Relaxed surfaces of Rh5Cu (P4/mmm)

Miller indices refer to the conventional cell with roughly a = 2.7 Å, c = 11.3 Å. A slab's termination, or an adsorbate's site, needn't be the most stable one. Unless it was free, the lattice is the bulk crystal's, which may come from another functional.

A (001) slab (1 Cu and 5 Rh atoms), relaxed in r2SCAN with the first 2 atoms held:
6
Lattice="2.6883 0 0 0 2.6883 0 0 0 23.6699" pbc="T T F"
Rh 1.344 1.344 10.825
Rh 0 0 12.735
Cu 1.344 1.344 7.241
Rh 0 0 8.973
Rh 1.344 1.344 14.647
Rh 0 0 16.462

A (103) slab (5 Cu and 25 Rh atoms), relaxed in r2SCAN:
30
Lattice="2.6883 0 0 0 13.7454 0 0 0 23.1127" pbc="T T F"
Cu 1.344 2.102 7.224
Rh 0 4.398 7.206
Rh 1.344 6.681 7.219
Rh 0 8.999 7.263
Rh 1.344 11.327 7.274
Rh 0 13.611 7.284
Cu 1.344 0.569 9.395
Rh 0 2.805 9.351
Rh 1.344 5.091 9.357
Rh 0 7.424 9.391
Rh 1.344 9.753 9.426
Rh 0 12.073 9.396
Rh 0 1.239 11.539
Rh 1.344 3.535 11.534
Rh 0 5.859 11.556
Rh 1.344 8.183 11.579
Rh 0 10.478 11.574
Cu 1.344 12.731 11.556
Rh 1.344 1.965 13.686
Rh 0 4.294 13.722
Cu 1.344 11.149 13.718
Rh 0 13.39 13.717
Rh 1.344 6.626 13.756
Rh 0 8.912 13.761
Rh 1.344 0.39 15.838
Rh 0 2.719 15.85
Rh 0 11.852 15.828
Rh 1.344 5.036 15.893
Rh 0 7.32 15.907
Cu 1.344 9.616 15.888

A (102) slab (10 Cu and 50 Rh atoms), relaxed in r2SCAN:
60
Lattice="2.6883 0 0 0 24.7226 0 0 0 26.4435" pbc="T T F"
Cu 1.344 4.307 7.335
Rh 0 2.151 7.647
Rh 0 14.549 7.737
Rh 1.344 24.645 8.039
Rh 1.344 12.328 8.088
Rh 0 22.364 8.439
Rh 0 10.065 8.465
Rh 1.344 7.784 8.796
Rh 1.344 20.091 8.802
Rh 0 5.54 9.105
Rh 0 17.859 9.156
Cu 1.344 3.265 9.602
Cu 1.344 15.665 9.606
Rh 0 1.036 9.993
Rh 0 13.435 10.051
Rh 1.344 23.492 10.439
Rh 1.344 11.155 10.481
Rh 0 8.852 10.823
Rh 0 21.196 10.812
Rh 1.344 6.549 11.161
Rh 1.344 18.894 11.179
Rh 0 4.303 11.553
Rh 0 16.648 11.59
Cu 1.344 2.081 11.977
Cu 1.344 14.446 12.036
Rh 0 24.589 12.431
Rh 0 12.234 12.478
Rh 1.344 22.331 12.835
Rh 1.344 9.969 12.861
Rh 0 7.684 13.222
Rh 0 20.045 13.222
Rh 1.344 5.399 13.583
Rh 1.344 17.76 13.608
Rh 0 3.134 13.965
Rh 0 15.502 14.012
Cu 1.344 0.922 14.407
Cu 1.344 13.287 14.467
Rh 0 11.065 14.891
Rh 0 23.443 14.854
Rh 1.344 8.819 15.282
Rh 1.344 21.197 15.265
Rh 0 6.516 15.62
Rh 0 18.894 15.631
Rh 1.344 4.213 15.962
Rh 1.344 16.599 16.005
Rh 0 1.933 16.393
Rh 0 14.332 16.45
Cu 1.344 12.103 16.841
Cu 1.344 24.426 16.838
Rh 0 9.828 17.339
Rh 0 22.232 17.288
Rh 1.344 7.584 17.647
Rh 1.344 20 17.642
Rh 0 5.304 17.979
Rh 0 17.727 18.004
Rh 1.344 3.04 18.355
Rh 1.344 15.446 18.404
Rh 0 0.819 18.706
Rh 0 13.217 18.796
Cu 1.344 11.061 19.109

A (101) slab (5 Cu and 25 Rh atoms), relaxed in r2SCAN with the first 10 atoms held:
30
Lattice="2.6883 0 0 0 11.4508 0 0 0 26.5478" pbc="T T F"
Cu 1.344 3.832 11.538
Rh 0 9.557 11.538
Rh 0 1.766 12.422
Rh 1.344 7.385 12.396
Rh 0 5.267 13.268
Rh 1.344 11.099 13.293
Cu 1.344 3.201 14.151
Rh 0 8.926 14.151
Rh 0 1.135 15.035
Rh 1.344 6.754 15.01
Rh 0 3.029 7.326
Rh 1.344 8.631 7.304
Rh 0 6.544 8.049
Rh 1.344 0.924 8.115
Cu 1.344 4.501 8.933
Rh 0 10.232 8.909
Rh 0 2.406 9.814
Rh 1.344 8.03 9.805
Rh 1.344 0.255 10.697
Rh 0 5.895 10.672
Rh 0 4.641 15.895
Rh 1.344 10.485 15.889
Cu 1.344 2.554 16.745
Rh 0 8.302 16.715
Rh 1.344 6.105 17.648
Rh 0 0.445 17.699
Rh 0 4.011 18.453
Rh 1.344 9.784 18.47
Cu 1.344 1.978 19.2
Rh 0 7.676 19.238
